Relaxed structures from a DFT study of BuOH adsorbed on bare θ-TaN(0001), ending in Ta

They can include metastable forms and reference structures, such as a clean host or a free molecule. Learned potentials proposed many of the starting structures, and made any amorphous part.

A slab (C4H10N36OTa48), relaxed in r2SCAN+rVV10 with the first 36 atoms held:
99
Lattice="10.1499 0 0 -5.0749 8.79 0 0 0 30" pbc="T T F"
Ta 0 0 5
Ta 5.075 0 5
Ta 2.537 1.465 5
Ta 7.612 1.465 5
Ta 0 2.93 5
Ta 5.075 2.93 5
Ta -2.537 4.395 5
Ta 2.537 4.395 5
Ta 0 5.86 5
Ta 5.075 5.86 5
Ta -2.537 7.325 5
Ta 2.537 7.325 5
N 3.383 0 6.44
N 8.458 0 6.44
N 0.846 1.465 6.44
N 5.921 1.465 6.44
N -1.692 2.93 6.44
N 3.383 2.93 6.44
N 0.846 4.395 6.44
N 5.921 4.395 6.44
N -1.692 5.86 6.44
N 3.383 5.86 6.44
N -4.229 7.325 6.44
N 0.846 7.325 6.44
Ta 0 0 7.88
Ta 5.075 0 7.88
Ta 2.537 1.465 7.88
Ta 7.612 1.465 7.88
Ta 0 2.93 7.88
Ta 5.075 2.93 7.88
Ta -2.537 4.395 7.88
Ta 2.537 4.395 7.88
Ta 0 5.86 7.88
Ta 5.075 5.86 7.88
Ta -2.537 7.325 7.88
Ta 2.537 7.325 7.88
N 0.845 1.464 9.322
N 5.92 1.464 9.321
N -1.692 2.93 9.322
N 3.383 2.929 9.322
N 0.844 4.395 9.322
N 5.92 4.395 9.322
N -1.694 5.862 9.325
N 3.383 5.86 9.322
N -4.227 7.324 9.325
N 0.845 7.324 9.322
N -1.694 8.787 9.325
N 3.384 8.789 9.322
Ta 0.004 0 10.771
Ta 2.536 1.462 10.77
Ta 7.613 1.466 10.765
Ta 0 2.931 10.768
Ta 5.074 2.929 10.766
Ta -2.538 4.397 10.769
Ta 2.536 4.395 10.765
Ta -0.002 5.863 10.77
Ta 5.076 5.86 10.769
Ta -2.538 7.325 10.781
Ta 2.538 7.325 10.767
Ta -0.001 8.789 10.768
N 8.463 0 12.175
N 0.844 1.466 12.179
N 5.922 1.465 12.172
N 3.38 2.926 12.173
N 8.456 2.93 12.173
N 0.843 4.398 12.176
N 5.918 4.392 12.175
N -1.697 5.866 12.19
N 3.382 5.857 12.174
N -4.224 7.322 12.189
N 0.847 7.323 12.175
N -1.695 8.783 12.194
Ta 5.093 0.02 13.63
Ta 10.125 0.001 13.643
Ta 2.552 1.492 13.637
Ta 7.615 1.459 13.638
Ta -0.002 2.936 13.646
Ta 5.077 2.922 13.644
Ta 2.532 4.393 13.639
Ta 7.614 4.375 13.637
Ta 0.001 5.846 13.639
Ta 5.051 5.844 13.64
Ta 2.537 7.322 13.643
Ta -2.548 7.319 13.744
O -2.594 7.517 15.921
H -1.849 8.091 16.151
H 5.242 6.058 16.296
H 5.186 8.534 16.458
H -2.544 5.632 16.776
H 3.048 7.239 16.821
C -2.963 6.614 17.013
C 5.689 6.567 17.167
C 5.027 7.922 17.359
C 3.535 7.8 17.625
H 3.059 8.78 17.678
H -2.486 7.009 17.913
H 5.475 5.91 18.018
H -4.63 8.466 18.174
H 3.344 7.27 18.562

A slab (C4H10N36OTa48), relaxed in r2SCAN+rVV10 with the first 36 atoms held:
99
Lattice="10.1499 0 0 -5.0749 8.79 0 0 0 30" pbc="T T F"
Ta 0 0 5
Ta 5.075 0 5
Ta 2.537 1.465 5
Ta 7.612 1.465 5
Ta 0 2.93 5
Ta 5.075 2.93 5
Ta -2.537 4.395 5
Ta 2.537 4.395 5
Ta 0 5.86 5
Ta 5.075 5.86 5
Ta -2.537 7.325 5
Ta 2.537 7.325 5
N 3.383 0 6.44
N 8.458 0 6.44
N 0.846 1.465 6.44
N 5.921 1.465 6.44
N -1.692 2.93 6.44
N 3.383 2.93 6.44
N 0.846 4.395 6.44
N 5.921 4.395 6.44
N -1.692 5.86 6.44
N 3.383 5.86 6.44
N -4.229 7.325 6.44
N 0.846 7.325 6.44
Ta 0 0 7.88
Ta 5.075 0 7.88
Ta 2.537 1.465 7.88
Ta 7.612 1.465 7.88
Ta 0 2.93 7.88
Ta 5.075 2.93 7.88
Ta -2.537 4.395 7.88
Ta 2.537 4.395 7.88
Ta 0 5.86 7.88
Ta 5.075 5.86 7.88
Ta -2.537 7.325 7.88
Ta 2.537 7.325 7.88
N 3.383 -0.001 9.322
N 0.845 1.464 9.322
N 5.92 1.464 9.322
N -1.693 2.932 9.325
N 3.384 2.93 9.322
N 0.845 4.394 9.322
N 5.923 4.394 9.325
N -1.694 5.856 9.325
N 3.383 5.859 9.322
N -4.229 7.324 9.322
N 0.845 7.323 9.322
N 3.383 8.789 9.321
Ta 0 0 10.767
Ta 2.538 1.466 10.765
Ta 7.612 1.466 10.768
Ta -0.002 2.933 10.771
Ta 5.078 2.93 10.77
Ta -2.538 4.394 10.783
Ta 2.538 4.395 10.768
Ta -0.003 5.856 10.77
Ta 5.077 5.86 10.769
Ta -2.538 7.324 10.768
Ta 2.537 7.324 10.765
Ta 0 8.789 10.766
N 3.383 0.001 12.173
N 0.844 1.468 12.174
N 5.918 1.462 12.174
N 3.387 2.928 12.174
N 8.454 2.932 12.195
N 0.848 4.395 12.179
N 5.928 4.394 12.188
N -1.698 5.853 12.193
N 3.385 5.859 12.175
N -4.231 7.327 12.175
N 0.842 7.318 12.175
N 3.382 8.785 12.17
Ta 10.141 0.001 13.648
Ta 7.617 1.426 13.63
Ta 2.538 1.47 13.639
Ta 0.017 2.897 13.639
Ta 5.065 2.925 13.642
Ta 2.545 4.391 13.643
Ta 0.009 5.878 13.639
Ta 5.063 5.864 13.64
Ta 2.532 7.316 13.638
Ta -2.542 7.351 13.633
Ta -0.003 8.787 13.642
Ta -2.541 4.404 13.748
O -2.346 4.26 15.919
H 8.082 3.357 16.141
H -0.084 5.802 16.284
H 0.073 3.334 16.622
H -2.477 6.14 16.666
H 2.137 4.726 16.857
C -2.02 5.202 16.984
C -0.531 5.33 17.178
C 0.189 4.022 17.475
C 1.676 4.23 17.717
H 2.192 3.281 17.867
H -2.522 4.84 17.885
H -0.365 6.047 17.99
H -0.275 3.528 18.337
H 1.847 4.86 18.594

A slab (C4H10N36OTa48), relaxed in r2SCAN+rVV10 with the first 36 atoms held:
99
Lattice="10.1499 0 0 -5.0749 8.79 0 0 0 30" pbc="T T F"
Ta 0 0 5
Ta 5.075 0 5
Ta 2.537 1.465 5
Ta 7.612 1.465 5
Ta 0 2.93 5
Ta 5.075 2.93 5
Ta -2.537 4.395 5
Ta 2.537 4.395 5
Ta 0 5.86 5
Ta 5.075 5.86 5
Ta -2.537 7.325 5
Ta 2.537 7.325 5
N 3.383 0 6.44
N 8.458 0 6.44
N 0.846 1.465 6.44
N 5.921 1.465 6.44
N -1.692 2.93 6.44
N 3.383 2.93 6.44
N 0.846 4.395 6.44
N 5.921 4.395 6.44
N -1.692 5.86 6.44
N 3.383 5.86 6.44
N -4.229 7.325 6.44
N 0.846 7.325 6.44
Ta 0 0 7.88
Ta 5.075 0 7.88
Ta 2.537 1.465 7.88
Ta 7.612 1.465 7.88
Ta 0 2.93 7.88
Ta 5.075 2.93 7.88
Ta -2.537 4.395 7.88
Ta 2.537 4.395 7.88
Ta 0 5.86 7.88
Ta 5.075 5.86 7.88
Ta -2.537 7.325 7.88
Ta 2.537 7.325 7.88
N 3.382 -0.001 9.322
N 8.459 -0.001 9.322
N 0.843 1.466 9.325
N 5.92 1.464 9.322
N -1.689 2.929 9.325
N 3.382 2.929 9.322
N 0.844 4.391 9.325
N 5.921 4.394 9.322
N -1.692 5.859 9.322
N 3.383 5.86 9.321
N -4.229 7.326 9.322
N 0.845 7.324 9.322
Ta -0.001 0.002 10.773
Ta 5.074 -0.001 10.765
Ta 2.536 1.467 10.77
Ta 7.614 1.465 10.768
Ta -0.001 2.929 10.782
Ta 5.075 2.93 10.767
Ta -2.534 4.395 10.769
Ta 2.537 4.394 10.768
Ta -0.001 5.857 10.77
Ta 5.076 5.861 10.765
Ta -2.538 7.326 10.768
Ta 2.537 7.324 10.766
N 3.382 0.001 12.175
N 0.839 1.469 12.19
N 5.92 1.461 12.171
N -1.687 2.928 12.192
N 3.385 2.929 12.174
N 0.842 4.387 12.193
N 5.925 4.395 12.173
N -1.694 5.861 12.178
N 3.385 5.86 12.171
N 0.843 7.32 12.174
N 5.917 7.328 12.178
N 3.383 8.787 12.178
Ta 2.55 1.458 13.637
Ta 7.578 1.453 13.632
Ta 5.077 2.927 13.646
Ta 2.56 4.412 13.632
Ta 7.584 4.391 13.636
Ta 0.017 5.877 13.638
Ta 5.082 5.858 13.635
Ta -2.537 7.323 13.643
Ta 2.534 7.32 13.64
Ta -0.004 8.782 13.64
Ta -0.007 2.928 13.746
Ta 5.076 8.775 13.661
O -0.026 3.027 15.929
H 0.553 0.382 16.032
H 0.723 3.559 16.233
H 8.412 2.147 16.569
H 4.154 8.519 16.772
C 0.068 0.137 17.002
C -0.822 2.517 17.038
H 6.072 6.979 17.102
H -1.072 3.37 17.672
C -4.146 7.889 17.7
C -0.085 1.432 17.789
H -3.13 8.263 17.852
H 0.899 1.808 18.096
H -0.639 1.236 18.714
H 5.587 7.628 18.677

A slab (C4H10N36OTa48), relaxed in r2SCAN+rVV10 with the first 36 atoms held:
99
Lattice="10.1499 0 0 -5.0749 8.79 0 0 0 30" pbc="T T F"
Ta 0 0 5
Ta 5.075 0 5
Ta 2.537 1.465 5
Ta 7.612 1.465 5
Ta 0 2.93 5
Ta 5.075 2.93 5
Ta -2.537 4.395 5
Ta 2.537 4.395 5
Ta 0 5.86 5
Ta 5.075 5.86 5
Ta -2.537 7.325 5
Ta 2.537 7.325 5
N 3.383 0 6.44
N 8.458 0 6.44
N 0.846 1.465 6.44
N 5.921 1.465 6.44
N -1.692 2.93 6.44
N 3.383 2.93 6.44
N 0.846 4.395 6.44
N 5.921 4.395 6.44
N -1.692 5.86 6.44
N 3.383 5.86 6.44
N -4.229 7.325 6.44
N 0.846 7.325 6.44
Ta 0 0 7.88
Ta 5.075 0 7.88
Ta 2.537 1.465 7.88
Ta 7.612 1.465 7.88
Ta 0 2.93 7.88
Ta 5.075 2.93 7.88
Ta -2.537 4.395 7.88
Ta 2.537 4.395 7.88
Ta 0 5.86 7.88
Ta 5.075 5.86 7.88
Ta -2.537 7.325 7.88
Ta 2.537 7.325 7.88
N 0.844 1.466 9.323
N 5.919 1.462 9.321
N 3.381 2.93 9.323
N 8.457 2.93 9.321
N 0.844 4.397 9.325
N 5.921 4.395 9.321
N -1.691 5.861 9.329
N 3.385 5.859 9.324
N -4.227 7.324 9.325
N 0.844 7.322 9.326
N -1.693 8.787 9.325
N 3.384 8.788 9.323
Ta 0.001 0.001 10.767
Ta 2.535 1.466 10.766
Ta 7.612 1.462 10.762
Ta -0.003 2.934 10.767
Ta 5.073 2.928 10.762
Ta 2.537 4.396 10.769
Ta 7.612 4.394 10.768
Ta 0 5.861 10.779
Ta 5.081 5.859 10.769
Ta -2.537 7.325 10.778
Ta 2.54 7.323 10.767
Ta -0.002 8.787 10.77
N 3.376 0.002 12.19
N 0.841 1.47 12.178
N 5.926 1.474 12.168
N 3.377 2.93 12.178
N 8.451 2.92 12.172
N 0.848 4.398 12.193
N 5.914 4.383 12.173
N -1.695 5.855 12.213
N 3.392 5.858 12.181
N -4.228 7.329 12.191
N 0.851 7.321 12.192
N 3.386 8.785 12.178
Ta 5.094 0.037 13.635
Ta 2.53 1.476 13.639
Ta 7.611 1.46 13.636
Ta 0.01 2.908 13.636
Ta 5.071 2.921 13.632
Ta 7.58 4.334 13.64
Ta 2.52 4.4 13.649
Ta 5.05 5.861 13.647
Ta 2.555 7.323 13.639
Ta -5.062 8.783 13.645
Ta 0.016 5.864 13.664
Ta -2.551 7.347 13.664
H -0.73 7.492 14.668
O -1.831 5.695 15.013
H 5.749 5.931 16.025
C -1.672 5.673 16.477
H 7.214 3.972 16.716
H -0.733 5.147 16.664
H -1.572 6.716 16.786
C -2.832 4.976 17.148
C 5.99 5.712 17.084
H 4.731 3.96 17.186
H 6.083 6.7 17.547
H 3.907 5.457 17.617
C 4.852 4.918 17.698
H -2.546 4.83 18.197
H 5.044 4.717 18.755

A slab (C4H10N36OTa48), relaxed in r2SCAN+rVV10 with the first 36 atoms held:
99
Lattice="10.1499 0 0 -5.0749 8.79 0 0 0 30" pbc="T T F"
Ta 0 0 5
Ta 5.075 0 5
Ta 2.537 1.465 5
Ta 7.612 1.465 5
Ta 0 2.93 5
Ta 5.075 2.93 5
Ta -2.537 4.395 5
Ta 2.537 4.395 5
Ta 0 5.86 5
Ta 5.075 5.86 5
Ta -2.537 7.325 5
Ta 2.537 7.325 5
N 3.383 0 6.44
N 8.458 0 6.44
N 0.846 1.465 6.44
N 5.921 1.465 6.44
N -1.692 2.93 6.44
N 3.383 2.93 6.44
N 0.846 4.395 6.44
N 5.921 4.395 6.44
N -1.692 5.86 6.44
N 3.383 5.86 6.44
N -4.229 7.325 6.44
N 0.846 7.325 6.44
Ta 0 0 7.88
Ta 5.075 0 7.88
Ta 2.537 1.465 7.88
Ta 7.612 1.465 7.88
Ta 0 2.93 7.88
Ta 5.075 2.93 7.88
Ta -2.537 4.395 7.88
Ta 2.537 4.395 7.88
Ta 0 5.86 7.88
Ta 5.075 5.86 7.88
Ta -2.537 7.325 7.88
Ta 2.537 7.325 7.88
N 0.844 1.466 9.323
N 5.919 1.462 9.321
N 3.381 2.93 9.323
N 8.457 2.93 9.321
N 0.844 4.397 9.325
N 5.921 4.395 9.321
N -1.691 5.861 9.329
N 3.385 5.859 9.324
N -4.227 7.324 9.325
N 0.844 7.322 9.326
N -1.693 8.787 9.326
N 3.384 8.788 9.323
Ta 0.001 0.001 10.767
Ta 2.535 1.466 10.766
Ta 7.612 1.463 10.762
Ta -0.003 2.934 10.767
Ta 5.073 2.928 10.762
Ta 2.537 4.396 10.769
Ta 7.612 4.394 10.768
Ta 0 5.861 10.779
Ta 5.08 5.859 10.769
Ta -2.537 7.325 10.779
Ta 2.539 7.323 10.767
Ta -0.002 8.787 10.77
N 3.376 0.002 12.191
N 0.841 1.47 12.178
N 5.926 1.474 12.168
N 3.377 2.93 12.179
N 8.451 2.92 12.172
N 0.848 4.398 12.193
N 5.914 4.383 12.173
N -1.695 5.855 12.213
N 3.392 5.858 12.181
N -4.228 7.329 12.191
N 0.851 7.321 12.192
N 3.386 8.785 12.178
Ta 5.094 0.037 13.635
Ta 2.53 1.476 13.64
Ta 7.611 1.46 13.636
Ta 0.01 2.908 13.636
Ta 5.071 2.921 13.632
Ta 7.58 4.334 13.64
Ta 2.52 4.4 13.65
Ta 5.049 5.861 13.647
Ta 2.554 7.323 13.639
Ta -5.062 8.783 13.645
Ta 0.017 5.864 13.664
Ta -2.551 7.347 13.665
H -0.736 7.495 14.666
O -1.828 5.694 15.014
H 5.751 5.945 16.033
C -1.666 5.667 16.478
H 7.202 3.979 16.72
H -0.732 5.13 16.661
H -1.553 6.709 16.789
C 5.999 5.734 17.092
H 4.72 3.999 17.221
C -2.831 4.983 17.152
H 6.107 6.725 17.546
H 3.917 5.51 17.644
C 4.856 4.961 17.723
H -2.544 4.834 18.2
H 5.054 4.767 18.78

A slab (C4H10N36OTa48), relaxed in rev-vdW-DF2 with the first 36 atoms held:
99
Lattice="10.1844 0 0 -5.0922 8.8199 0 0 0 30.102" pbc="T T F"
Ta 0 0 5.017
Ta 5.092 0 5.017
Ta 2.546 1.47 5.017
Ta 7.638 1.47 5.017
Ta 0 2.94 5.017
Ta 5.092 2.94 5.017
Ta -2.546 4.41 5.017
Ta 2.546 4.41 5.017
Ta 0 5.88 5.017
Ta 5.092 5.88 5.017
Ta -2.546 7.35 5.017
Ta 2.546 7.35 5.017
N 3.394 0 6.462
N 8.487 0 6.462
N 0.849 1.47 6.462
N 5.941 1.47 6.462
N -1.698 2.94 6.462
N 3.395 2.94 6.462
N 0.849 4.41 6.462
N 5.941 4.41 6.462
N -1.698 5.88 6.462
N 3.394 5.88 6.462
N -4.243 7.35 6.462
N 0.849 7.35 6.462
Ta 0 0 7.907
Ta 5.092 0 7.907
Ta 2.546 1.47 7.907
Ta 7.638 1.47 7.907
Ta 0 2.94 7.907
Ta 5.092 2.94 7.907
Ta -2.546 4.41 7.907
Ta 2.546 4.41 7.907
Ta 0 5.88 7.907
Ta 5.092 5.88 7.907
Ta -2.546 7.35 7.907
Ta 2.546 7.35 7.907
N 3.395 0 9.354
N 8.487 -0.001 9.354
N 0.848 1.47 9.354
N 5.94 1.47 9.354
N -1.699 2.941 9.357
N 3.395 2.94 9.354
N 0.848 4.409 9.354
N 5.944 4.41 9.356
N -1.699 5.877 9.356
N 3.395 5.879 9.354
N -4.244 7.349 9.354
N 0.848 7.349 9.354
Ta 0 0 10.803
Ta 5.093 -0.001 10.803
Ta 2.547 1.471 10.802
Ta 7.638 1.472 10.805
Ta -0.002 2.942 10.807
Ta 5.095 2.941 10.806
Ta -2.546 4.409 10.816
Ta 2.547 4.41 10.804
Ta -0.002 5.877 10.805
Ta 5.094 5.88 10.806
Ta -2.546 7.349 10.805
Ta 2.546 7.349 10.802
N 3.396 0.001 12.216
N 0.848 1.471 12.217
N 5.939 1.469 12.218
N 3.399 2.938 12.218
N 8.482 2.944 12.237
N 0.85 4.41 12.22
N 5.951 4.41 12.23
N -1.704 5.871 12.233
N 3.396 5.878 12.217
N 0.846 7.344 12.218
N 5.939 7.35 12.217
N 3.395 8.815 12.214
Ta 7.644 1.438 13.675
Ta 2.547 1.474 13.683
Ta 0.016 2.91 13.681
Ta 5.084 2.936 13.686
Ta 2.551 4.407 13.685
Ta 0.009 5.895 13.679
Ta 5.083 5.884 13.683
Ta 2.542 7.341 13.682
Ta -2.549 7.371 13.677
Ta -0.002 8.818 13.686
Ta 5.085 8.819 13.691
Ta -2.55 4.423 13.782
O -2.359 4.241 15.965
H 8.158 3.333 16.146
H -0.112 5.809 16.392
H 0.089 3.334 16.719
H -2.525 6.117 16.746
H 2.137 4.751 17.005
C -2.057 5.172 17.058
C -0.568 5.321 17.282
C 0.174 4.022 17.586
C 1.656 4.254 17.864
H 2.184 3.307 18.038
H -2.575 4.787 17.951
H -0.431 6.04 18.11
H -0.303 3.507 18.44
H 1.798 4.898 18.746

A slab (C4H10N36OTa48), relaxed in vdW-DF2 with the first 36 atoms held:
99
Lattice="10.427 0 0 -5.2135 9.03 0 0 0 30.819" pbc="T T F"
Ta 0 0 5.137
Ta 5.214 0 5.137
Ta 2.606 1.505 5.137
Ta 7.82 1.505 5.137
Ta 0 3.01 5.137
Ta 5.214 3.01 5.137
Ta -2.606 4.515 5.137
Ta 2.606 4.515 5.137
Ta 0 6.02 5.137
Ta 5.213 6.02 5.137
Ta -2.606 7.525 5.137
Ta 2.606 7.525 5.137
N 3.475 0 6.616
N 8.689 0 6.616
N 0.869 1.505 6.616
N 6.083 1.505 6.616
N -1.738 3.01 6.616
N 3.475 3.01 6.616
N 0.869 4.515 6.616
N 6.083 4.515 6.616
N -1.738 6.02 6.616
N 3.475 6.02 6.616
N -4.345 7.525 6.616
N 0.869 7.525 6.616
Ta 0 0 8.095
Ta 5.214 0 8.095
Ta 2.606 1.505 8.095
Ta 7.82 1.505 8.095
Ta 0 3.01 8.095
Ta 5.214 3.01 8.095
Ta -2.606 4.515 8.095
Ta 2.606 4.515 8.095
Ta 0 6.02 8.095
Ta 5.213 6.02 8.095
Ta -2.606 7.525 8.095
Ta 2.606 7.525 8.095
N 3.475 -0.001 9.576
N 8.689 -0.001 9.575
N 0.868 1.504 9.576
N 6.082 1.505 9.576
N 3.476 3.01 9.576
N 8.687 3.011 9.579
N 0.868 4.514 9.576
N 6.085 4.514 9.579
N -1.74 6.017 9.579
N 3.475 6.019 9.576
N 0.868 7.524 9.576
N 6.082 7.524 9.576
Ta 0 0 11.061
Ta 2.607 1.505 11.06
Ta 7.819 1.507 11.063
Ta -0.002 3.013 11.065
Ta 5.217 3.011 11.065
Ta 2.608 4.515 11.062
Ta 7.82 4.514 11.078
Ta -0.003 6.016 11.063
Ta 5.215 6.02 11.065
Ta -2.608 7.523 11.063
Ta 2.606 7.524 11.059
Ta 0 9.029 11.061
N 0.867 1.506 12.498
N 6.079 1.502 12.5
N 3.479 3.007 12.5
N 8.684 3.012 12.521
N 0.87 4.514 12.501
N 6.092 4.514 12.516
N -1.746 6.009 12.517
N 3.476 6.018 12.499
N 0.865 7.518 12.498
N 6.08 7.526 12.499
N -1.739 9.029 12.498
N 3.473 9.027 12.495
Ta 2.607 1.506 14.016
Ta 7.829 1.468 14.007
Ta 0.017 2.974 14.011
Ta 5.195 3.005 14.017
Ta 2.608 4.512 14.021
Ta 0.009 6.037 14.007
Ta 5.195 6.025 14.016
Ta -2.609 7.546 14.009
Ta 2.6 7.516 14.016
Ta -0.003 9.027 14.02
Ta 5.206 9.028 14.024
Ta -2.613 4.528 14.13
O 7.933 4.313 16.381
H 8.277 3.428 16.606
H -0.465 6.069 17.092
H -2.928 6.136 17.218
H -0.088 3.594 17.489
C -2.397 5.245 17.549
H 1.836 5.16 17.834
C -0.947 5.543 17.925
C -0.111 4.309 18.321
H 7.478 4.772 18.364
C 1.34 4.679 18.681
H -0.976 6.253 18.762
H 1.917 3.791 18.946
H -0.589 3.797 19.166
H 1.37 5.371 19.528

A slab (C4H10N36OTa48), relaxed in rev-vdW-DF2 with the first 36 atoms held:
99
Lattice="10.1844 0 0 -5.0922 8.8199 0 0 0 30.102" pbc="T T F"
Ta 0 0 5.017
Ta 5.092 0 5.017
Ta 2.546 1.47 5.017
Ta 7.638 1.47 5.017
Ta 0 2.94 5.017
Ta 5.092 2.94 5.017
Ta -2.546 4.41 5.017
Ta 2.546 4.41 5.017
Ta 0 5.88 5.017
Ta 5.092 5.88 5.017
Ta -2.546 7.35 5.017
Ta 2.546 7.35 5.017
N 3.394 0 6.462
N 8.487 0 6.462
N 0.849 1.47 6.462
N 5.941 1.47 6.462
N -1.698 2.94 6.462
N 3.395 2.94 6.462
N 0.849 4.41 6.462
N 5.941 4.41 6.462
N -1.698 5.88 6.462
N 3.394 5.88 6.462
N -4.243 7.35 6.462
N 0.849 7.35 6.462
Ta 0 0 7.907
Ta 5.092 0 7.907
Ta 2.546 1.47 7.907
Ta 7.638 1.47 7.907
Ta 0 2.94 7.907
Ta 5.092 2.94 7.907
Ta -2.546 4.41 7.907
Ta 2.546 4.41 7.907
Ta 0 5.88 7.907
Ta 5.092 5.88 7.907
Ta -2.546 7.35 7.907
Ta 2.546 7.35 7.907
N 0.847 1.471 9.356
N 5.939 1.467 9.354
N -1.698 2.94 9.353
N 3.392 2.94 9.355
N 0.847 4.412 9.356
N 5.941 4.41 9.353
N -1.696 5.881 9.361
N 3.397 5.879 9.356
N -4.241 7.349 9.356
N 0.847 7.347 9.357
N -1.699 8.817 9.357
N 3.396 8.818 9.355
Ta 0.001 0 10.804
Ta 2.544 1.471 10.803
Ta 7.637 1.468 10.799
Ta -0.003 2.944 10.803
Ta 5.09 2.938 10.799
Ta -2.547 4.409 10.802
Ta 2.546 4.411 10.805
Ta 0 5.881 10.815
Ta 5.098 5.879 10.805
Ta -2.546 7.35 10.814
Ta 2.548 7.348 10.803
Ta -0.002 8.817 10.807
N 3.387 0.002 12.233
N 0.844 1.474 12.22
N 5.946 1.479 12.21
N 3.388 2.941 12.221
N 8.481 2.93 12.215
N 0.849 4.413 12.235
N 5.934 4.399 12.216
N 3.403 5.878 12.222
N 0.854 7.345 12.234
N -4.241 7.353 12.234
N 3.398 8.815 12.22
N -1.701 5.875 12.254
Ta 5.11 0.033 13.679
Ta 2.539 1.479 13.683
Ta 7.638 1.464 13.68
Ta 0.012 2.918 13.68
Ta 5.088 2.933 13.677
Ta 7.605 4.348 13.68
Ta 2.529 4.416 13.693
Ta 0.014 5.885 13.707
Ta 5.066 5.882 13.687
Ta 2.56 7.348 13.683
Ta -2.556 7.369 13.709
Ta -5.078 8.811 13.688
H -0.734 7.521 14.738
O -1.829 5.703 15.07
H 5.749 6.02 16.105
C -1.682 5.655 16.542
H -0.761 5.081 16.727
H 7.155 4.001 16.76
H -1.533 6.697 16.866
C -2.876 5.001 17.209
C 6.011 5.799 17.167
H 4.661 4.105 17.331
H 6.163 6.796 17.618
C 4.847 5.071 17.826
H 3.921 5.661 17.76
H -2.587 4.824 18.261
H 5.055 4.875 18.89

A slab (C4H10N36OTa48), relaxed in vdW-DF2 with the first 36 atoms held:
99
Lattice="10.427 0 0 -5.2135 9.03 0 0 0 30.819" pbc="T T F"
Ta 0 0 5.137
Ta 5.214 0 5.137
Ta 2.606 1.505 5.137
Ta 7.82 1.505 5.137
Ta 0 3.01 5.137
Ta 5.214 3.01 5.137
Ta -2.606 4.515 5.137
Ta 2.606 4.515 5.137
Ta 0 6.02 5.137
Ta 5.213 6.02 5.137
Ta -2.606 7.525 5.137
Ta 2.606 7.525 5.137
N 3.475 0 6.616
N 8.689 0 6.616
N 0.869 1.505 6.616
N 6.083 1.505 6.616
N -1.738 3.01 6.616
N 3.475 3.01 6.616
N 0.869 4.515 6.616
N 6.083 4.515 6.616
N -1.738 6.02 6.616
N 3.475 6.02 6.616
N -4.345 7.525 6.616
N 0.869 7.525 6.616
Ta 0 0 8.095
Ta 5.214 0 8.095
Ta 2.606 1.505 8.095
Ta 7.82 1.505 8.095
Ta 0 3.01 8.095
Ta 5.214 3.01 8.095
Ta -2.606 4.515 8.095
Ta 2.606 4.515 8.095
Ta 0 6.02 8.095
Ta 5.213 6.02 8.095
Ta -2.606 7.525 8.095
Ta 2.606 7.525 8.095
N 0.867 1.506 9.578
N 6.081 1.502 9.576
N -1.739 3.01 9.575
N 3.473 3.01 9.578
N 0.867 4.517 9.579
N 6.083 4.515 9.575
N -1.737 6.021 9.584
N 3.477 6.019 9.578
N -4.342 7.524 9.579
N 0.867 7.522 9.58
N -1.739 9.027 9.58
N 3.476 9.028 9.577
Ta 0.001 0.002 11.062
Ta 2.604 1.506 11.061
Ta 7.819 1.503 11.057
Ta -0.004 3.015 11.062
Ta 5.212 3.007 11.056
Ta -2.607 4.515 11.063
Ta 2.607 4.516 11.063
Ta -0.001 6.021 11.074
Ta 5.221 6.018 11.062
Ta -2.606 7.525 11.074
Ta 2.609 7.523 11.061
Ta -0.003 9.025 11.065
N 3.465 0 12.52
N 0.864 1.511 12.502
N 6.085 1.51 12.493
N 3.47 3.01 12.504
N 8.678 3.002 12.499
N 0.872 4.52 12.518
N 6.079 4.5 12.498
N -1.741 6.015 12.545
N 3.485 6.018 12.502
N -4.341 7.531 12.517
N 0.874 7.518 12.519
N 3.477 9.025 12.503
Ta 5.247 0.059 14.012
Ta 2.601 1.511 14.015
Ta 7.824 1.503 14.012
Ta 0.018 2.978 14.011
Ta 5.209 3.01 14.009
Ta 7.783 4.446 14.021
Ta 2.586 4.519 14.025
Ta 0.032 6.014 14.037
Ta 5.172 6.022 14.012
Ta 2.619 7.524 14.014
Ta -2.635 7.552 14.044
Ta -5.2 9.017 14.021
H -0.76 7.694 14.995
O -1.875 5.827 15.443
H 5.954 6.225 16.721
C -1.675 5.793 16.939
H -0.759 5.219 17.09
H 7.377 4.167 17.245
H -1.508 6.829 17.237
C -2.847 5.153 17.681
C 6.288 5.988 17.74
H 4.903 4.321 17.983
H -3.93 6.954 18.213
C 5.151 5.263 18.481
H 4.247 5.875 18.502
H -2.491 4.968 18.703
H 5.435 5.037 19.513
